Relaxed structures from a DFT study of CF2 adsorbed on Ru(0001)

They can include metastable forms and reference structures, such as a clean host or a free molecule. Learned potentials proposed many of the starting structures, and made any amorphous part.

A slab (CF2Ru64), relaxed in rev-vdW-DF2 with the first 32 atoms held:
67
Lattice="10.8425 0 0 -5.4212 9.3898 0 0 0 22.5" pbc="T T F"
Ru 0 1.565 6
Ru 2.711 1.565 6
Ru 5.421 1.565 6
Ru 8.132 1.565 6
Ru -1.355 3.912 6
Ru 1.355 3.912 6
Ru 4.066 3.912 6
Ru 6.777 3.912 6
Ru -2.711 6.26 6
Ru 0 6.26 6
Ru 2.711 6.26 6
Ru 5.421 6.26 6
Ru -4.066 8.607 6
Ru -1.355 8.607 6
Ru 1.355 8.607 6
Ru 4.066 8.607 6
Ru 1.355 0.783 8.138
Ru 4.066 0.783 8.138
Ru 6.777 0.783 8.138
Ru 9.487 0.783 8.138
Ru 0 3.13 8.138
Ru 2.711 3.13 8.138
Ru 5.421 3.13 8.138
Ru 8.132 3.13 8.138
Ru -1.355 5.477 8.138
Ru 1.355 5.477 8.138
Ru 4.066 5.477 8.138
Ru 6.777 5.477 8.138
Ru -2.711 7.825 8.138
Ru 0 7.825 8.138
Ru 2.711 7.825 8.138
Ru 5.421 7.825 8.138
Ru 2.717 1.558 10.249
Ru 8.137 1.554 10.246
Ru 0.007 1.548 10.271
Ru 5.43 1.562 10.271
Ru -1.351 3.909 10.279
Ru 1.364 3.909 10.279
Ru 4.071 3.909 10.27
Ru 6.783 3.911 10.273
Ru 5.429 6.239 10.273
Ru -2.702 6.252 10.269
Ru 0.007 6.256 10.267
Ru 2.716 6.255 10.27
Ru -4.063 8.606 10.265
Ru -1.35 8.606 10.268
Ru 1.364 8.606 10.267
Ru 4.073 8.608 10.266
Ru 4.048 0.776 12.329
Ru 6.799 0.78 12.329
Ru 2.733 3.138 12.327
Ru 5.422 3.122 12.331
Ru 8.121 3.137 12.326
Ru 0.003 3.165 12.338
Ru -1.359 5.491 12.33
Ru 1.364 5.492 12.329
Ru 4.061 5.466 12.332
Ru 6.788 5.466 12.334
Ru -2.704 7.827 12.33
Ru 0.001 7.827 12.33
Ru 2.71 7.827 12.332
Ru 5.423 7.777 12.321
Ru 1.364 0.761 12.413
Ru 9.485 0.764 12.414
C 0.005 0.978 13.959
F 0.007 2.273 14.59
F 0.006 0.133 15.02

A slab (CF2Ru64), relaxed in rev-vdW-DF2 with the first 32 atoms held:
67
Lattice="10.8425 0 0 -5.4212 9.3898 0 0 0 22.5" pbc="T T F"
Ru 0 1.565 6
Ru 2.711 1.565 6
Ru 5.421 1.565 6
Ru 8.132 1.565 6
Ru -1.355 3.912 6
Ru 1.355 3.912 6
Ru 4.066 3.912 6
Ru 6.777 3.912 6
Ru -2.711 6.26 6
Ru 0 6.26 6
Ru 2.711 6.26 6
Ru 5.421 6.26 6
Ru -4.066 8.607 6
Ru -1.355 8.607 6
Ru 1.355 8.607 6
Ru 4.066 8.607 6
Ru 1.355 0.783 8.138
Ru 4.066 0.783 8.138
Ru 6.777 0.783 8.138
Ru 9.487 0.783 8.138
Ru 0 3.13 8.138
Ru 2.711 3.13 8.138
Ru 5.421 3.13 8.138
Ru 8.132 3.13 8.138
Ru -1.355 5.477 8.138
Ru 1.355 5.477 8.138
Ru 4.066 5.477 8.138
Ru 6.777 5.477 8.138
Ru -2.711 7.825 8.138
Ru 0 7.825 8.138
Ru 2.711 7.825 8.138
Ru 5.421 7.825 8.138
Ru 2.718 1.558 10.248
Ru 8.137 1.554 10.246
Ru 0.007 1.548 10.271
Ru 5.43 1.561 10.271
Ru -1.351 3.909 10.279
Ru 1.364 3.908 10.279
Ru 4.071 3.909 10.27
Ru 6.783 3.911 10.273
Ru 5.429 6.239 10.273
Ru -2.702 6.252 10.27
Ru 0.007 6.256 10.267
Ru 2.716 6.255 10.27
Ru -4.063 8.606 10.265
Ru -1.35 8.606 10.268
Ru 1.364 8.606 10.267
Ru 4.073 8.607 10.266
Ru 4.048 0.776 12.329
Ru 6.799 0.779 12.329
Ru 2.732 3.137 12.327
Ru 5.423 3.121 12.331
Ru 8.122 3.136 12.326
Ru 0.003 3.164 12.338
Ru -1.358 5.49 12.33
Ru 1.364 5.491 12.329
Ru 4.061 5.465 12.332
Ru 6.788 5.465 12.334
Ru -2.703 7.826 12.33
Ru 0.001 7.827 12.33
Ru 2.709 7.826 12.332
Ru 5.423 7.777 12.321
Ru 1.364 0.759 12.412
Ru 9.485 0.764 12.412
C 0.005 0.963 13.959
F 0.008 2.249 14.601
F 0.005 0.106 15.011

A slab (CF2Ru64), relaxed in rev-vdW-DF2 with the first 32 atoms held:
67
Lattice="10.8425 0 0 -5.4212 9.3898 0 0 0 22.5" pbc="T T F"
Ru 0 1.565 6
Ru 2.711 1.565 6
Ru 5.421 1.565 6
Ru 8.132 1.565 6
Ru -1.355 3.912 6
Ru 1.355 3.912 6
Ru 4.066 3.912 6
Ru 6.777 3.912 6
Ru -2.711 6.26 6
Ru 0 6.26 6
Ru 2.711 6.26 6
Ru 5.421 6.26 6
Ru -4.066 8.607 6
Ru -1.355 8.607 6
Ru 1.355 8.607 6
Ru 4.066 8.607 6
Ru 1.355 0.783 8.138
Ru 4.066 0.783 8.138
Ru 6.777 0.783 8.138
Ru 9.487 0.783 8.138
Ru 0 3.13 8.138
Ru 2.711 3.13 8.138
Ru 5.421 3.13 8.138
Ru 8.132 3.13 8.138
Ru -1.355 5.477 8.138
Ru 1.355 5.477 8.138
Ru 4.066 5.477 8.138
Ru 6.777 5.477 8.138
Ru -2.711 7.825 8.138
Ru 0 7.825 8.138
Ru 2.711 7.825 8.138
Ru 5.421 7.825 8.138
Ru -4.057 8.604 10.246
Ru 0.006 1.552 10.264
Ru 2.715 1.561 10.276
Ru 5.427 1.56 10.27
Ru 8.138 1.563 10.277
Ru -1.348 3.908 10.268
Ru 1.358 3.908 10.268
Ru 4.072 3.908 10.277
Ru 6.784 3.907 10.275
Ru -2.71 6.258 10.265
Ru 0.005 6.252 10.268
Ru 2.72 6.257 10.262
Ru 5.425 6.257 10.259
Ru -1.35 8.6 10.277
Ru 1.361 8.6 10.278
Ru 4.07 8.6 10.257
Ru 1.371 0.791 12.329
Ru 4.067 0.778 12.334
Ru 6.779 0.78 12.332
Ru 9.477 0.797 12.327
Ru 0 3.125 12.332
Ru 2.707 3.127 12.328
Ru 5.423 3.125 12.333
Ru 8.138 3.13 12.332
Ru -1.356 5.474 12.331
Ru 1.359 5.476 12.332
Ru 4.059 5.453 12.329
Ru 6.789 5.454 12.327
Ru -2.696 7.827 12.329
Ru -0.001 7.817 12.331
Ru 2.695 7.824 12.329
Ru 5.417 7.816 12.48
C 5.417 7.811 14.394
F 5.846 6.841 15.203
F 4.987 8.778 15.207

A slab (CF2Ru64), relaxed in rev-vdW-DF2 with the first 32 atoms held:
67
Lattice="10.8425 0 0 -5.4212 9.3898 0 0 0 22.5" pbc="T T F"
Ru 0 1.565 6
Ru 2.711 1.565 6
Ru 5.421 1.565 6
Ru 8.132 1.565 6
Ru -1.355 3.912 6
Ru 1.355 3.912 6
Ru 4.066 3.912 6
Ru 6.777 3.912 6
Ru -2.711 6.26 6
Ru 0 6.26 6
Ru 2.711 6.26 6
Ru 5.421 6.26 6
Ru -4.066 8.607 6
Ru -1.355 8.607 6
Ru 1.355 8.607 6
Ru 4.066 8.607 6
Ru 1.355 0.783 8.138
Ru 4.066 0.783 8.138
Ru 6.777 0.783 8.138
Ru 9.487 0.783 8.138
Ru 0 3.13 8.138
Ru 2.711 3.13 8.138
Ru 5.421 3.13 8.138
Ru 8.132 3.13 8.138
Ru -1.355 5.477 8.138
Ru 1.355 5.477 8.138
Ru 4.066 5.477 8.138
Ru 6.777 5.477 8.138
Ru -2.711 7.825 8.138
Ru 0 7.825 8.138
Ru 2.711 7.825 8.138
Ru 5.421 7.825 8.138
Ru -1.345 8.602 10.249
Ru 0.007 1.562 10.277
Ru 2.717 1.552 10.264
Ru 5.427 1.561 10.275
Ru 8.138 1.559 10.27
Ru -1.348 3.907 10.275
Ru 1.364 3.907 10.268
Ru 4.069 3.908 10.268
Ru 6.783 3.907 10.276
Ru -2.706 6.257 10.261
Ru 0.002 6.258 10.265
Ru 2.717 6.252 10.269
Ru 5.432 6.257 10.263
Ru -4.063 8.6 10.253
Ru 1.361 8.6 10.278
Ru 4.073 8.6 10.278
Ru 1.346 0.796 12.327
Ru 4.082 0.794 12.328
Ru 6.778 0.779 12.334
Ru 9.491 0.779 12.332
Ru 0.008 3.129 12.331
Ru 2.712 3.124 12.332
Ru 5.418 3.127 12.328
Ru 8.134 3.125 12.333
Ru -1.343 5.452 12.326
Ru 1.356 5.473 12.331
Ru 4.071 5.476 12.332
Ru 6.769 5.451 12.328
Ru 0.015 7.826 12.331
Ru 2.711 7.817 12.331
Ru 5.409 7.825 12.33
Ru -2.71 7.814 12.48
C -2.69 7.808 14.394
F -2.469 6.768 15.202
F -2.889 8.845 15.21
